Relaxed structures: InNiF6

Films of InNiF6 with (10-10) faces were cut to different thicknesses. Each has the bulk's composition, and bare surfaces. The in-plane lattice was held at the bulk's, and all atoms relaxed.

InNiF6 (R-3), spin-polarized, relaxed in PBEsol (doubtful):
{"group": "R-3", "cell": {"a": 5.056, "c": 13.631}, "sites": [["F", "18f", 0.018, 0.309, 0.0791], ["In", "3b", 0, 0, 0.5], ["Ni", "3a", 0, 0, 0]]}

The (10-10) surface of InNiF6 (R-3), 4.4 Å film, spin-polarized, relaxed in r2SCAN:
24
Lattice="13.7364 0 0 0 5.0759 0 0 0 16.292" pbc="T T F"
F 8.853 3.618 5.741
F 2.152 1.811 5.777
F 3.713 4.355 6.734
F 11.356 3.546 6.805
F 10.25 1.18 6.909
Ni 9.506 2.846 7.141
F 5.004 1.732 7.247
In 2.903 2.516 7.401
F 13.251 1.074 7.713
F 6.134 4.304 7.658
F 7.921 2.006 7.814
Ni 4.579 0 8.146
In 11.447 0 8.146
F 1.236 3.07 8.478
F 3.024 0.772 8.634
F 9.643 4.002 8.579
In 6.255 2.56 8.891
F 4.153 3.344 9.045
Ni 13.388 2.23 9.151
F 12.644 3.896 9.383
F 11.538 1.53 9.487
F 5.445 0.721 9.558
F 7.006 3.265 10.515
F 0.305 1.458 10.551

The (10-10) surface of InNiF6 (R-3), 4.4 Å film, spin-polarized, relaxed in PBEsol:
24
Lattice="13.6318 0 0 0 5.056 0 0 0 16.292" pbc="T T F"
F 8.79 3.599 5.667
F 2.084 1.856 5.772
F 3.667 4.346 6.734
F 11.28 3.561 6.761
F 10.201 1.185 6.868
Ni 9.435 2.846 7.089
F 4.964 1.723 7.234
In 2.861 2.503 7.411
F 6.098 4.289 7.638
F 13.178 1.068 7.747
F 7.86 1.975 7.752
Ni 4.544 0 8.146
In 11.36 0 8.146
F 1.228 3.081 8.54
F 9.542 3.988 8.545
F 2.99 0.767 8.654
In 6.227 2.553 8.881
F 4.124 3.333 9.058
Ni 13.285 2.21 9.203
F 12.519 3.872 9.424
F 11.44 1.495 9.531
F 5.421 0.71 9.558
F 7.004 3.2 10.52
F 0.298 1.457 10.625

The (10-10) surface of InNiF6 (R-3), 5.8 Å film, spin-polarized, relaxed in r2SCAN:
32
Lattice="13.7364 0 0 0 5.0759 0 0 0 17.7519" pbc="T T F"
F 9.903 2.97 5.692
F 5.232 0.963 6.021
F 2.936 4.554 6.063
F 0.588 1.991 6.188
In 1.684 3.295 7.114
Ni 4.231 0.296 7.234
Ni 9.829 2.234 7.235
F 5.406 3.785 7.317
F 10.827 0.713 7.365
F 3.253 1.934 7.408
F 13.608 4.346 7.597
F 8.11 2.045 7.809
F 10.664 3.295 8.485
F 3.082 4.642 8.486
F 5.438 0.925 8.615
In 6.238 2.773 8.866
In 12.077 4.84 8.886
F 12.877 1.613 9.137
F 1.497 2.972 9.266
F 7.651 4.319 9.267
F 10.206 0.493 9.943
F 4.707 3.267 10.155
F 1.326 0.604 10.344
F 7.488 1.825 10.387
F 12.909 3.828 10.435
Ni 8.486 0.304 10.517
Ni 0.348 2.242 10.518
In 2.895 4.319 10.638
F 3.991 0.547 11.564
F 13.083 1.575 11.731
F 1.643 3.06 11.688
F 8.412 4.644 12.06

The (10-10) surface of InNiF6 (R-3), 5.8 Å film, spin-polarized, relaxed in PBEsol:
32
Lattice="13.6318 0 0 0 5.056 0 0 0 17.7519" pbc="T T F"
F 9.81 2.925 5.609
F 5.203 0.985 6.035
F 0.602 2.1 6.033
F 2.955 4.585 6.054
In 1.656 3.325 7.098
Ni 4.193 0.317 7.245
Ni 9.746 2.216 7.171
F 5.319 3.795 7.299
F 10.748 0.677 7.386
F 3.204 1.931 7.372
F 13.506 4.359 7.624
F 7.973 2.113 7.706
F 10.606 3.202 8.491
F 3.021 4.648 8.478
F 5.335 0.95 8.604
In 6.243 2.791 8.836
In 11.933 4.793 8.916
F 12.84 1.578 9.148
F 1.523 2.936 9.274
F 7.569 4.382 9.261
F 10.202 0.415 10.046
F 4.67 3.225 10.127
F 1.34 0.597 10.379
F 7.428 1.851 10.366
Ni 0.35 2.211 10.507
F 12.857 3.789 10.453
Ni 8.43 0.312 10.581
In 2.888 4.259 10.654
F 3.942 0.428 11.719
F 12.972 1.543 11.717
F 1.589 2.999 11.698
F 8.366 4.659 12.143

The (10-10) surface of InNiF6 (R-3), 7.3 Å film, spin-polarized, relaxed in r2SCAN:
40
Lattice="13.7364 0 0 0 5.0759 0 0 0 19.2117" pbc="T T F"
F 2.45 1.863 5.283
F 8.768 3.078 5.327
F 12.876 4.489 6.58
F 10.357 0.908 6.653
Ni 9.28 2.361 6.791
In 2.607 2.694 6.992
F 3.426 4.546 7.082
F 5.527 0.897 7.33
F 10.335 3.411 7.827
F 7.948 1.835 7.896
In 11.708 5.016 8.032
F 1.088 3.299 8.167
F 12.63 1.831 8.372
F 5.53 3.575 8.433
Ni 4.536 0.138 8.513
F 3.43 1.698 8.556
F 8.085 4.205 9.352
F 10.315 0.638 9.452
F 0.994 1.005 9.579
Ni 0 2.538 9.606
In 6.868 2.538 9.606
F 12.743 4.071 9.633
F 3.421 4.438 9.76
F 5.652 0.871 9.86
F 10.307 3.378 10.656
Ni 9.201 4.938 10.699
F 8.206 1.501 10.779
F 1.107 3.245 10.84
F 12.648 1.777 11.044
In 2.028 0.06 11.18
F 5.788 3.241 11.316
F 3.401 1.665 11.385
F 8.21 4.179 11.881
F 10.31 0.53 12.13
In 11.129 2.382 12.22
Ni 4.457 2.715 12.421
F 0.86 0.587 12.632
F 3.379 4.167 12.559
F 4.968 1.998 13.885
F 11.286 3.213 13.928

The (10-10) surface of InNiF6 (R-3), 7.3 Å film, spin-polarized, relaxed in PBEsol:
40
Lattice="13.6318 0 0 0 5.056 0 0 0 19.2117" pbc="T T F"
F 2.428 1.871 5.237
F 8.642 3.074 5.262
F 12.749 4.484 6.528
F 10.247 0.901 6.628
Ni 9.169 2.368 6.728
In 2.575 2.671 6.964
F 3.388 4.535 7.051
F 5.481 0.888 7.295
F 10.218 3.388 7.817
F 7.863 1.83 7.879
In 11.599 4.988 8.008
F 1.058 3.289 8.136
F 12.521 1.816 8.362
F 5.489 3.565 8.398
Ni 4.493 0.134 8.489
F 3.404 1.69 8.542
F 8.022 4.208 9.378
F 10.24 0.642 9.472
F 0.998 1.002 9.586
Ni 0 2.528 9.606
In 6.816 2.528 9.606
F 12.633 4.054 9.626
F 3.392 4.414 9.739
F 5.61 0.848 9.834
F 10.228 3.366 10.669
Ni 9.139 4.922 10.723
F 8.143 1.491 10.814
F 1.111 3.241 10.85
F 12.574 1.767 11.076
In 2.033 0.068 11.204
F 5.769 3.226 11.333
F 3.413 1.668 11.395
F 8.151 4.168 11.916
F 10.244 0.521 12.161
In 11.056 2.385 12.248
Ni 4.462 2.688 12.483
F 3.385 4.155 12.584
F 0.883 0.572 12.683
F 4.989 1.982 13.949
F 11.204 3.185 13.975
